Relaxed surfaces of TaAlMn (Cmcm)

Miller indices refer to the conventional cell with roughly a = 5.0 Å, b = 8.6 Å, c = 8.1 Å. A slab's termination, or an adsorbate's site, needn't be the most stable one. Unless it was free, the lattice is the bulk crystal's, which may come from another functional.

A (001) slab (16 Al, 16 Mn and 16 Ta atoms), relaxed in r2SCAN with the first 16 atoms held:
48
Lattice="5.056 0 0 -0.0397 8.6677 0 0 0 29.7253" pbc="T T F"
Ta 0.019 2.883 13.094
Ta 2.527 7.217 13.094
Al 0 0 13.591
Al 2.508 4.334 13.591
Ta 2.489 1.451 14.087
Ta 4.997 5.785 14.087
Mn 0.004 1.45 15.638
Mn 1.257 3.615 15.638
Al 3.876 3.575 15.638
Mn 2.512 5.784 15.638
Al 1.328 7.909 15.638
Mn 3.765 7.949 15.638
Ta 2.489 1.451 17.188
Ta 4.997 5.785 17.188
Al 0 0 17.685
Al 2.508 4.334 17.685
Al 3.849 3.548 7.413
Al 1.301 7.881 7.413
Mn 0.017 1.409 7.465
Mn 1.273 3.614 7.462
Mn 2.525 5.743 7.465
Mn 3.782 7.948 7.462
Ta 2.479 1.442 9.001
Ta 4.987 5.776 9.001
Al 2.536 4.316 9.52
Al -0.012 8.65 9.52
Ta 0.021 2.879 10.023
Ta 2.53 7.213 10.023
Mn 1.256 0.72 11.547
Al 3.689 0.761 11.541
Al 1.142 5.095 11.541
Mn 3.764 5.054 11.547
Mn 2.508 2.879 11.55
Mn 5.016 7.212 11.55
Ta 0.004 2.9 18.18
Ta 2.513 7.234 18.18
Al 3.711 0.753 19.69
Al 1.163 5.087 19.69
Mn 1.238 0.723 19.77
Mn 2.508 2.907 19.782
Mn 3.746 5.057 19.77
Mn 5.016 7.241 19.782
Ta 5.042 2.885 21.18
Ta 2.494 7.218 21.18
Ta 2.422 1.511 21.915
Ta 4.931 5.845 21.915
Al 4.963 0.063 22.043
Al 2.415 4.397 22.043

A (100) slab (40 Al, 40 Mn and 40 Ta atoms), relaxed in r2SCAN:
120
Lattice="8.1879 0 0 0 17.5043 0 0 0 27.4342" pbc="T T F"
Mn 6.141 3.936 7.363
Mn 2.047 4.783 7.367
Mn 6.141 12.688 7.363
Mn 2.047 13.535 7.367
Al 6.141 1.563 8.685
Al 2.047 7.145 8.733
Al 0.014 8.75 8.681
Al 4.08 8.75 8.681
Al 6.141 10.315 8.685
Al 2.047 15.897 8.733
Al 0.014 17.502 8.681
Al 4.08 17.502 8.681
Ta 0.476 2.944 8.941
Ta 3.618 2.944 8.941
Ta 4.612 5.726 8.913
Ta 7.669 5.726 8.913
Ta 0.476 11.696 8.941
Ta 3.618 11.696 8.941
Ta 4.612 14.478 8.913
Ta 7.669 14.478 8.913
Mn 2.047 0.783 9.824
Mn 2.047 9.536 9.824
Mn 6.141 3.659 9.944
Mn 2.047 5.016 9.915
Mn 6.141 7.942 9.853
Mn 6.141 12.411 9.944
Mn 2.047 13.768 9.915
Mn 6.141 16.695 9.853
Ta 4.599 1.433 11.229
Ta 7.683 1.433 11.229
Ta 0.5 7.289 11.225
Ta 3.594 7.289 11.225
Ta 4.599 10.185 11.229
Ta 7.683 10.185 11.229
Ta 0.5 16.041 11.225
Ta 3.594 16.041 11.225
Al 2.047 2.786 11.266
Al 0 4.363 11.29
Al 4.094 4.363 11.29
Al 6.141 5.931 11.306
Al 2.047 11.538 11.266
Al 0 13.115 11.29
Al 4.094 13.115 11.29
Al 6.141 14.683 11.306
Mn 2.047 0.66 12.399
Mn 6.141 8.078 12.426
Mn 2.047 9.413 12.399
Mn 6.141 16.83 12.426
Mn 6.141 3.633 12.49
Mn 2.047 5.099 12.457
Mn 6.141 12.385 12.49
Mn 2.047 13.852 12.457
Al 0 0 13.717
Al 4.094 0 13.717
Ta 0.499 2.936 13.725
Ta 3.595 2.936 13.725
Ta 4.593 5.816 13.709
Ta 7.689 5.816 13.709
Al 2.047 7.188 13.681
Al 0 8.752 13.717
Al 4.094 8.752 13.717
Ta 0.499 11.688 13.725
Ta 3.595 11.688 13.725
Ta 4.593 14.568 13.709
Ta 7.689 14.568 13.709
Al 2.047 15.94 13.681
Al 6.141 1.565 13.753
Al 6.141 10.317 13.753
Mn 2.047 5.119 14.944
Mn 2.047 13.872 14.944
Mn 2.047 0.674 15.008
Mn 6.141 3.653 14.978
Mn 6.141 8.092 15.035
Mn 2.047 9.426 15.008
Mn 6.141 12.405 14.978
Mn 6.141 16.844 15.035
Al 2.047 2.821 16.129
Al 0 4.389 16.145
Al 4.094 4.389 16.145
Al 2.047 11.573 16.129
Al 0 13.141 16.145
Al 4.094 13.141 16.145
Ta 4.594 1.463 16.209
Ta 7.688 1.463 16.209
Al 6.141 5.966 16.168
Ta 0.505 7.319 16.205
Ta 3.589 7.319 16.205
Ta 4.594 10.215 16.209
Ta 7.688 10.215 16.209
Al 6.141 14.718 16.168
Ta 0.505 16.072 16.205
Ta 3.589 16.072 16.205
Mn 6.141 3.736 17.52
Mn 2.047 5.093 17.49
Mn 6.141 12.488 17.52
Mn 2.047 13.845 17.49
Mn 2.047 0.81 17.582
Mn 6.141 7.969 17.61
Mn 2.047 9.562 17.582
Mn 6.141 16.721 17.61
Ta 0.518 3.026 18.521
Ta 3.576 3.026 18.521
Ta 4.57 5.808 18.493
Ta 7.712 5.808 18.493
Ta 0.518 11.779 18.521
Ta 3.576 11.779 18.521
Ta 4.57 14.56 18.493
Ta 7.712 14.56 18.493
Al 6.141 1.607 18.702
Al 2.047 7.189 18.749
Al 6.141 10.359 18.702
Al 2.047 15.941 18.749
Al 4.108 0.002 18.753
Al 8.174 0.002 18.753
Al 4.108 8.755 18.753
Al 8.174 8.755 18.753
Mn 6.141 3.969 20.067
Mn 2.047 4.816 20.071
Mn 6.141 12.722 20.067
Mn 2.047 13.569 20.071

A (010) slab (24 Al, 24 Mn and 24 Ta atoms), relaxed in r2SCAN:
72
Lattice="8.1879 0 0 0 10.0146 0 0 0 26.7792" pbc="T T F"
Al 2.047 2.472 7.294
Al 2.047 7.479 7.294
Ta 0.64 4.975 7.832
Ta 3.454 4.975 7.832
Ta 0.64 9.983 7.832
Ta 3.454 9.983 7.832
Mn 6.141 1.176 8.189
Mn 6.141 3.753 8.168
Mn 6.141 6.184 8.189
Mn 6.141 8.76 8.168
Al 0.027 2.469 9.023
Al 4.067 2.469 9.023
Al 0.027 7.476 9.023
Al 4.067 7.476 9.023
Mn 2.047 1.237 9.756
Mn 2.047 3.714 9.754
Mn 2.047 6.244 9.756
Mn 2.047 8.722 9.754
Ta 4.575 4.976 10.435
Ta 7.706 4.976 10.435
Ta 4.575 9.983 10.435
Ta 7.706 9.983 10.435
Al 6.141 2.447 10.558
Al 6.141 7.454 10.558
Al 2.047 4.976 11.833
Al 2.047 9.984 11.833
Ta 0.502 2.445 11.97
Ta 3.592 2.445 11.97
Ta 0.502 7.452 11.97
Ta 3.592 7.452 11.97
Mn 6.141 1.19 12.654
Mn 6.141 3.695 12.659
Mn 6.141 6.197 12.654
Mn 6.141 8.702 12.659
Al 0 4.95 13.39
Al 4.094 4.95 13.39
Al 0 9.957 13.39
Al 4.094 9.957 13.39
Mn 2.047 1.197 14.121
Mn 2.047 3.702 14.126
Mn 2.047 6.204 14.121
Mn 2.047 8.71 14.126
Ta 4.596 2.447 14.81
Ta 7.686 2.447 14.81
Ta 4.596 7.454 14.81
Ta 7.686 7.454 14.81
Al 6.141 4.923 14.946
Al 6.141 9.93 14.946
Al 2.047 2.445 16.221
Al 2.047 7.452 16.221
Ta 0.482 4.923 16.344
Ta 3.612 4.923 16.344
Ta 0.482 9.93 16.344
Ta 3.612 9.93 16.344
Mn 6.141 1.178 17.025
Mn 6.141 3.655 17.024
Mn 6.141 6.185 17.025
Mn 6.141 8.662 17.024
Al 4.121 2.423 17.756
Al 8.16 2.423 17.756
Al 4.121 7.43 17.756
Al 8.16 7.43 17.756
Mn 2.047 1.139 18.611
Mn 2.047 3.715 18.59
Mn 2.047 6.146 18.611
Mn 2.047 8.723 18.59
Ta 4.734 4.924 18.947
Ta 7.548 4.924 18.947
Ta 4.734 9.931 18.947
Ta 7.548 9.931 18.947
Al 6.141 2.42 19.486
Al 6.141 7.427 19.486

A (111) slab (24 Al, 24 Mn and 24 Ta atoms), relaxed in r2SCAN with the first 24 atoms held:
72
Lattice="9.6231 0 0 -2.6773 9.6916 0 0 0 25.8998" pbc="T T F"
Al 7.163 0.718 11.347
Mn 6.541 3.069 11.297
Al 5.824 5.564 11.347
Mn 5.202 7.915 11.297
Al 0 0 11.608
Al -1.339 4.846 11.608
Mn 1.744 1.777 11.918
Al 1.122 4.128 11.868
Mn 0.405 6.622 11.918
Al -0.217 8.974 11.868
Ta 3.916 3.65 12.46
Ta 2.577 8.496 12.46
Ta 8.697 2.392 13.145
Ta 7.358 7.237 13.145
Mn 5.882 1.61 13.22
Mn 4.544 6.456 13.22
Al 3.483 0.962 13.531
Al 2.145 5.808 13.531
Mn 1.084 0.315 13.843
Mn -0.254 5.16 13.843
Ta 6.554 4.379 13.917
Ta 5.216 9.225 13.917
Ta 1.712 3.12 14.602
Ta 0.373 7.966 14.602
Mn 9.004 1.198 7.364
Mn 7.665 6.044 7.364
Al 8.338 3.576 7.502
Al 6.999 8.422 7.502
Al 1.218 2.948 7.76
Al -0.12 7.794 7.76
Al 3.761 2.213 7.963
Al 2.423 7.059 7.963
Mn 3.076 4.737 8.056
Mn 1.738 9.583 8.056
Ta 6.636 1.746 8.793
Ta 5.297 6.591 8.793
Ta 1.677 0.481 9.316
Ta 0.339 5.326 9.316
Mn 7.197 4.609 9.364
Mn 5.859 9.454 9.364
Al 4.808 3.886 9.69
Al 3.469 8.732 9.69
Mn 2.38 3.237 9.969
Mn 1.041 8.083 9.969
Ta -0.409 2.46 10.138
Ta -1.748 7.305 10.138
Ta 4.361 1.206 10.741
Ta 3.022 6.052 10.741
Mn 5.2 0.188 15.22
Al 4.485 2.686 15.156
Mn 3.862 5.034 15.22
Al 3.147 7.532 15.156
Al 6.992 1.971 15.42
Al 5.654 6.817 15.42
Al -0.181 1.281 15.658
Al -1.52 6.127 15.658
Mn -0.874 3.744 15.845
Mn -2.212 8.589 15.845
Ta 2.612 0.732 16.302
Ta 1.273 5.578 16.302
Ta 6.074 4.317 16.85
Ta 4.736 9.163 16.85
Mn 3.359 3.526 17.271
Mn 2.02 8.372 17.271
Ta 5.287 1.499 17.519
Al 0.927 2.818 17.473
Ta 3.948 6.345 17.519
Al -0.412 7.664 17.473
Mn 7.958 2.083 17.862
Mn 6.619 6.929 17.862
Ta 0.357 0.042 17.996
Ta -0.981 4.888 17.996

A (110) slab (16 Al, 16 Mn and 16 Ta atoms, net moment 2.6 μB), relaxed in r2SCAN with the first 24 atoms held:
48
Lattice="5.056 0 0 0 8.1879 0 0 0 31.5168" pbc="T T F"
Al 0.04 0 11.784
Al 0.04 4.094 11.784
Al 1.407 6.141 12.542
Mn 3.845 6.141 12.502
Ta 2.607 0.497 13.235
Mn 0.036 2.047 13.234
Ta 2.607 3.597 13.235
Ta 0.02 4.59 14.667
Mn 2.591 6.141 14.668
Ta 0.02 7.691 14.667
Al 1.22 2.047 15.359
Mn 3.838 2.047 15.399
Al 2.588 0 16.118
Al 2.588 4.094 16.118
Mn 1.337 6.141 16.836
Al 3.955 6.141 16.876
Ta 0.099 0.497 17.569
Mn 2.584 2.047 17.568
Ta 0.099 3.597 17.569
Ta 2.568 4.59 19.001
Mn 0.083 6.141 19.002
Ta 2.568 7.691 19.001
Mn 1.33 2.047 19.733
Al 3.768 2.047 19.693
Al 2.433 0.096 7.504
Al 2.433 3.998 7.504
Mn 1.317 6.141 8.134
Al 3.846 6.141 8.165
Mn 2.594 2.047 8.875
Ta 0.037 0.518 8.99
Ta 0.037 3.576 8.99
Mn 0.037 6.141 10.294
Ta 2.526 4.597 10.366
Ta 2.526 7.685 10.366
Mn 1.27 2.047 11.015
Al 3.705 2.047 11.054
Al 0.086 4.096 20.419
Al 0.086 8.186 20.419
Al 1.507 6.141 21.197
Mn 3.941 6.141 21.264
Ta 2.647 0.496 21.862
Mn 0.032 2.047 21.946
Ta 2.647 3.597 21.862
Ta 0.083 4.644 23.128
Ta 0.083 7.638 23.128
Mn 2.625 6.141 23.534
Al 1.316 2.047 24.018
Mn 3.803 2.047 24.127

A (021) slab (24 Al, 24 Mn and 24 Ta atoms), relaxed in r2SCAN with the first 30 atoms held:
72
Lattice="9.6231 0 0 2.6356 9.6616 0 0 0 25.9008" pbc="T T F"
Ta 3.583 1.679 10.732
Ta 4.9 6.51 10.732
Mn 6.397 2.211 11.309
Mn 7.057 4.628 11.31
Mn 7.715 7.042 11.309
Mn 8.374 9.459 11.31
Al 8.796 2.851 11.637
Al 10.114 7.681 11.637
Mn 0.913 1.073 11.964
Mn 1.572 3.49 11.964
Mn 2.23 5.904 11.964
Mn 2.89 8.321 11.964
Ta 4.387 4.022 12.542
Ta 5.704 8.853 12.542
Ta 7.911 0.498 13.13
Ta 9.229 5.329 13.13
Al 5.117 1.259 13.152
Al 6.434 6.09 13.152
Al 2.656 1.9 13.567
Al 3.974 6.731 13.567
Al 9.819 2.542 13.981
Ta 7.025 3.303 14.003
Al 11.137 7.373 13.981
Ta 8.343 8.133 14.003
Ta 2.244 4.609 14.591
Ta 3.562 9.44 14.591
Mn 3.741 0.31 15.169
Mn 4.4 2.728 15.169
Mn 5.059 5.141 15.169
Mn 5.718 7.558 15.169
Mn 9.092 3.858 7.28
Mn 10.41 8.689 7.28
Mn 7.981 1.457 7.435
Mn 9.299 6.288 7.435
Al 0.44 0.02 7.761
Al 1.757 4.851 7.761
Mn 2.939 0.589 8.075
Mn 3.554 2.962 8.074
Mn 4.257 5.42 8.075
Mn 4.872 7.793 8.074
Ta 5.678 1.12 8.901
Ta 6.996 5.951 8.901
Ta 0.997 2.383 9.225
Ta 2.315 7.214 9.225
Al 7.772 3.149 9.286
Al 9.09 7.98 9.286
Al 5.29 3.8 9.774
Al 6.608 8.63 9.774
Al 2.806 4.454 10.1
Al 4.123 9.285 10.1
Ta 8.328 0.381 10.157
Ta 9.645 5.212 10.157
Al 6.17 0.944 15.461
Al 7.488 5.775 15.461
Mn 8.552 1.563 15.847
Mn 9.869 6.394 15.847
Mn 9.219 4.024 15.857
Mn 10.537 8.855 15.857
Ta 1.785 2.117 16.376
Ta 3.102 6.948 16.376
Ta 6.554 3.438 16.896
Ta 7.872 8.269 16.896
Al 3.849 4.166 17.179
Al 5.166 8.997 17.179
Ta 4.367 1.428 17.545
Al 1.394 4.826 17.496
Ta 5.684 6.259 17.545
Al 2.712 9.656 17.496
Al 7.013 0.728 17.975
Ta 9.09 2.757 17.964
Al 8.33 5.558 17.975
Ta 10.408 7.588 17.964

A (130) slab (24 Al, 24 Mn and 24 Ta atoms), relaxed in r2SCAN:
72
Lattice="8.1879 0 0 0 8.6678 0 0 0 30.048" pbc="T T F"
Mn 6.141 1.119 7.329
Al 6.141 4.748 7.526
Mn 6.141 7.153 8.548
Mn 2.047 1.518 8.581
Al 0.014 8.643 8.58
Al 4.08 8.643 8.58
Ta 4.659 2.851 8.908
Ta 7.622 2.851 8.908
Ta 0.286 5.764 8.901
Ta 3.808 5.764 8.901
Al 2.047 3.668 9.747
Mn 2.047 7.959 9.854
Mn 6.141 5.105 10.005
Al 6.141 0.699 10.064
Mn 2.047 5.791 11.191
Ta 4.581 7.213 11.191
Ta 7.7 7.213 11.191
Ta 0.482 1.474 11.255
Ta 3.612 1.474 11.255
Mn 6.141 2.881 11.277
Al 4.095 4.334 11.282
Al 8.187 4.334 11.282
Al 2.047 7.933 12.35
Mn 6.141 0.72 12.502
Mn 2.047 3.636 12.488
Al 6.141 5.101 12.628
Al 0.004 0.022 13.746
Al 4.09 0.022 13.746
Mn 2.047 1.473 13.735
Ta 4.59 2.904 13.741
Ta 7.692 2.904 13.741
Ta 0.503 5.807 13.804
Ta 3.591 5.807 13.804
Mn 6.141 7.246 13.772
Al 2.047 3.605 14.929
Mn 2.047 7.969 14.99
Al 6.141 0.787 15.118
Mn 6.141 5.091 15.057
Ta 4.596 7.253 16.243
Ta 7.685 7.253 16.243
Ta 0.496 1.489 16.306
Ta 3.598 1.489 16.306
Mn 6.141 2.919 16.312
Al 4.098 4.371 16.301
Al 8.183 4.371 16.301
Mn 2.047 5.814 16.275
Al 2.047 7.96 17.419
Mn 2.047 3.672 17.545
Mn 6.141 0.757 17.559
Al 6.141 5.127 17.696
Al 0.001 0.058 18.765
Al 4.093 0.058 18.765
Mn 2.047 1.511 18.769
Ta 4.576 2.919 18.793
Ta 7.706 2.919 18.793
Ta 0.487 5.848 18.856
Ta 3.607 5.848 18.856
Mn 6.141 7.27 18.856
Al 2.047 3.694 19.983
Mn 2.047 7.956 20.042
Mn 6.141 5.102 20.193
Al 6.141 0.725 20.299
Ta 0.565 1.541 21.139
Ta 3.529 1.541 21.139
Ta 4.38 7.297 21.146
Ta 7.902 7.297 21.146
Mn 6.141 2.874 21.464
Al 4.108 4.417 21.467
Al 8.174 4.417 21.467
Mn 2.047 5.907 21.498
Al 2.047 8.312 22.521
Mn 2.047 3.274 22.717

A (101) slab (40 Al, 40 Mn and 40 Ta atoms, net moment 0.3 μB), relaxed in r2SCAN:
120
Lattice="12.9667 0 0 -1.1964 12.9561 0 0 0 25.6104" pbc="T T F"
Al 11.848 4.737 7.512
Al 7.495 7.126 7.491
Mn 6.916 0.292 8.402
Mn 2.528 2.27 8.434
Mn 5.477 5.852 8.38
Mn -0.063 6.904 8.354
Mn 8.628 9.004 8.449
Mn 3.291 10.178 8.39
Al 0.744 11.286 8.439
Mn 11.511 12.508 8.355
Mn 10.048 3.478 8.474
Al 1.271 4.749 8.457
Al 7.735 4.732 8.474
Al 7.098 11.149 8.458
Ta 10.1 0.688 8.572
Ta 5.502 2.684 8.603
Ta 3.093 7.156 8.557
Ta 11.489 9.229 8.595
Ta 10.056 6.633 8.917
Ta 12.514 2.324 8.994
Ta 5.625 8.631 8.96
Ta 4.145 0.119 9.077
Al 8.046 2.334 9.603
Al 3.629 4.627 9.595
Al 1.06 8.865 9.562
Al 9.592 11.155 9.581
Ta 1.6 0.468 10.48
Ta 11.999 4.828 10.47
Ta 7.479 6.947 10.462
Ta 4.966 11.314 10.452
Mn 11.685 0.24 10.624
Mn 6.112 1.261 10.645
Mn 1.56 3.451 10.605
Mn 9.066 4.544 10.61
Mn 12.05 7.74 10.62
Mn 7.509 9.944 10.617
Mn 2.03 11.037 10.621
Al 3.809 2.354 10.75
Mn 4.574 6.671 10.652
Al 9.759 8.847 10.727
Al 3.341 8.897 10.693
Al 10.348 2.4 10.757
Ta 6.155 4.233 10.92
Ta 1.648 6.371 10.907
Ta -0.866 10.727 10.926
Ta 7.542 12.829 10.921
Al 10.025 6.496 11.747
Al 4.141 0.015 11.816
Al 12.702 2.357 11.812
Al 5.666 8.816 11.792
Ta 3.569 4.584 12.53
Ta 1.083 8.942 12.532
Ta 9.497 11.07 12.524
Ta 8.116 2.489 12.551
Al 0 0 12.805
Al 6.483 0 12.805
Mn 10.72 1.102 12.832
Mn 5.183 2.135 12.825
Mn 0.685 4.346 12.79
Mn 8.136 5.38 12.799
Al -0.598 6.478 12.805
Al 5.885 6.478 12.805
Mn 3.635 7.576 12.811
Mn 11.085 8.61 12.821
Mn 6.587 10.821 12.786
Mn 1.05 11.854 12.779
Ta 2.274 1.886 13.087
Ta 10.688 4.014 13.078
Ta 8.201 8.372 13.081
Ta 3.654 10.467 13.059
Al 6.104 4.141 13.818
Al -0.932 10.6 13.798
Al 7.63 12.941 13.794
Al 1.746 6.46 13.863
Ta 4.229 0.127 14.689
Ta 12.637 2.229 14.685
Ta 10.122 6.585 14.703
Ta 5.615 8.723 14.691
Al 2.011 4.109 14.884
Al 8.429 4.059 14.917
Al 1.423 10.556 14.853
Al 7.961 10.603 14.861
Mn 9.741 1.919 14.989
Mn 4.262 3.012 14.994
Mn -0.279 5.216 14.99
Mn 7.196 6.286 14.958
Mn 2.704 8.412 15.001
Mn 10.21 9.506 15.005
Mn 5.658 11.695 14.966
Mn 0.085 12.716 14.986
Ta 4.291 6.009 15.148
Ta -0.229 8.128 15.141
Ta 10.171 12.488 15.13
Ta 6.804 1.642 15.158
Al 2.178 1.801 16.029
Al 10.71 4.091 16.048
Al 8.141 8.329 16.015
Al 3.724 10.622 16.007
Ta 7.625 12.837 16.534
Ta -0.744 10.632 16.617
Ta 6.145 4.325 16.65
Ta 1.714 6.323 16.694
Ta 0.282 3.727 17.015
Ta 6.268 10.272 17.008
Ta 1.67 12.268 17.039
Ta 8.677 5.8 17.054
Al 4.035 8.224 17.136
Mn 1.723 9.478 17.136
Al 11.026 1.67 17.171
Al 4.672 1.807 17.153
Mn 8.479 2.778 17.22
Mn 3.142 3.952 17.161
Mn 6.293 7.104 17.231
Al 10.5 8.207 17.154
Mn 9.242 10.686 17.176
Mn 4.854 12.664 17.208
Mn 0.26 0.448 17.256
Mn 11.834 6.053 17.256
Al 4.275 5.83 18.12
Al -0.078 8.219 18.099

A (112) slab (16 Al, 16 Mn and 16 Ta atoms, net moment 1.7 μB), relaxed in r2SCAN with the first 18 atoms held:
48
Lattice="5.056 0 0 -0.0397 11.9235 0 0 0 26.4415" pbc="T T F"
Al 1.328 9.966 11.078
Mn 3.765 9.996 11.05
Ta 4.997 7.357 11.409
Mn 2.504 3.502 11.553
Al 0 0 12.045
Al 2.508 5.962 12.045
Mn 2.512 8.422 12.537
Ta 0.019 4.566 12.68
Mn 1.251 1.928 13.039
Al 3.688 1.957 13.012
Ta 2.527 11.21 13.402
Ta 4.997 9.487 13.664
Mn 1.257 6.845 14.026
Al 3.876 6.816 14.054
Ta 2.489 4.207 14.385
Mn 5.052 0.352 14.529
Al 0 2.811 15.021
Al 2.508 8.773 15.021
Ta 2.509 5.615 7.843
Mn 1.304 1.144 7.899
Al 3.849 1.171 8.046
Ta 4.945 3.903 8.019
Mn -0.021 6.637 8.374
Ta 2.458 10.655 8.689
Al 2.426 3.12 9.02
Al -0.026 9.08 8.974
Mn 0.015 11.556 9.518
Ta 2.514 7.726 9.758
Mn 3.71 5.082 9.997
Al 1.094 5.141 10.12
Ta -0.006 2.456 10.452
Ta 2.501 0.705 10.693
Ta 2.578 1.415 15.631
Mn -0.008 5.274 15.551
Al 1.179 10.767 15.949
Mn 3.761 10.718 16.028
Ta 0.003 8.103 16.32
Ta 2.461 6.372 16.643
Mn 3.808 3.649 16.973
Al 1.366 3.677 17.097
Ta 5.024 1.011 17.254
Mn 2.429 9.143 17.522
Al 4.978 5.714 18.012
Al 2.493 11.587 18.122
Ta 0.011 10.097 18.341
Mn 2.684 2.082 18.673
Al 3.729 7.71 18.982
Mn 1.17 7.658 19.122

A (131) slab (40 Al, 40 Mn and 40 Ta atoms), relaxed in r2SCAN with the first 48 atoms held:
120
Lattice="8.6678 0 0 0.0232 17.1385 0 0 0 26.561" pbc="T T F"
Ta 5.808 5.887 11.135
Ta 1.486 14.456 11.135
Al 0.023 5.403 11.251
Al 4.369 13.972 11.251
Ta 2.906 4.919 11.366
Ta 7.251 13.488 11.366
Al 3.604 7.702 11.759
Mn 7.978 7.729 11.845
Mn 3.656 16.298 11.845
Al 7.949 16.272 11.759
Mn 7.241 3.451 11.865
Mn 2.919 12.02 11.865
Ta 2.906 1.956 12.281
Ta 7.251 10.526 12.281
Al 0.023 1.492 12.458
Al 4.369 10.061 12.458
Ta 5.808 1.027 12.636
Ta 1.486 9.596 12.636
Mn 5.081 3.823 13.072
Mn 5.819 8.102 13.052
Mn 0.759 12.392 13.072
Mn 1.496 16.671 13.052
Al 0.788 3.85 13.158
Al 5.133 12.419 13.158
Ta 1.486 6.633 13.551
Ta 5.831 15.202 13.551
Al 4.369 6.149 13.666
Al 0.046 14.718 13.666
Ta 7.251 5.665 13.782
Ta 2.929 14.234 13.782
Al 7.949 8.448 14.174
Al 3.627 17.017 14.174
Mn 2.919 4.196 14.28
Mn 3.656 8.475 14.261
Mn 7.264 12.766 14.28
Mn 8.001 17.044 14.261
Ta 7.251 2.702 14.696
Ta 2.929 11.271 14.696
Al 4.369 2.237 14.874
Al 0.046 10.807 14.874
Ta 1.486 1.772 15.051
Ta 5.831 10.342 15.051
Mn 5.819 0.278 15.468
Mn 0.759 4.569 15.487
Mn 1.496 8.848 15.468
Mn 5.105 13.138 15.487
Al 5.133 4.596 15.573
Al 0.811 13.165 15.573
Al 8.605 0.152 7.593
Al 4.283 8.722 7.593
Ta 2.714 0.665 7.833
Ta 7.06 9.235 7.833
Mn 5.331 2.228 8.087
Mn 5.769 6.668 8.076
Mn 1.009 10.797 8.087
Mn 1.446 15.237 8.076
Al 0.575 2.54 8.192
Ta 1.564 7.949 8.215
Al 4.921 11.109 8.192
Ta 5.909 16.518 8.215
Al 4.339 4.658 8.742
Al 8.685 13.227 8.742
Ta 1.485 5.073 8.933
Ta 5.831 13.642 8.933
Ta 7.179 4.194 9.169
Ta 2.857 12.763 9.169
Mn 2.892 2.679 9.314
Al 7.899 6.923 9.291
Mn 3.652 7.002 9.341
Mn 7.237 11.248 9.314
Al 3.577 15.493 9.291
Mn 7.997 15.572 9.341
Ta 7.217 1.256 9.917
Ta 2.894 9.825 9.917
Al 4.339 0.77 10.084
Al 0.017 9.339 10.084
Ta 1.442 0.307 10.218
Ta 5.788 8.877 10.218
Mn 0.798 3.06 10.646
Mn 1.457 7.36 10.633
Mn 5.143 11.63 10.646
Mn 5.803 15.93 10.633
Al 5.081 3.136 10.728
Al 0.759 11.705 10.728
Al 0.069 6.895 16.021
Ta 5.85 7.36 15.988
Al 4.414 15.464 16.021
Ta 1.528 15.929 15.988
Ta 2.909 6.389 16.21
Ta 7.255 14.958 16.21
Al 8.008 0.583 16.598
Al 3.686 9.152 16.598
Mn 3.61 0.671 16.688
Mn 7.27 4.959 16.665
Mn 7.955 9.24 16.688
Mn 2.947 13.528 16.665
Ta 2.921 3.405 17.05
Ta 7.266 11.974 17.05
Ta 5.859 2.486 17.255
Al 0.031 2.985 17.306
Ta 1.537 11.055 17.255
Al 4.376 11.554 17.306
Mn 1.53 1.077 18.055
Mn 5.089 5.113 18.055
Al 0.679 5.435 18.074
Ta 1.542 8.099 18.149
Mn 5.875 9.647 18.055
Mn 0.767 13.682 18.055
Al 5.025 14.004 18.074
Ta 5.888 16.668 18.149
Ta 7.332 7.427 18.349
Ta 3.009 15.997 18.349
Al 4.42 7.582 18.585
Al 0.098 16.151 18.585
Al 4.003 1.492 18.998
Al 8.348 10.061 18.998
Mn 2.911 5.559 19.147
Mn 7.257 14.128 19.147
Mn 7.581 1.393 19.188
Mn 3.259 9.962 19.188
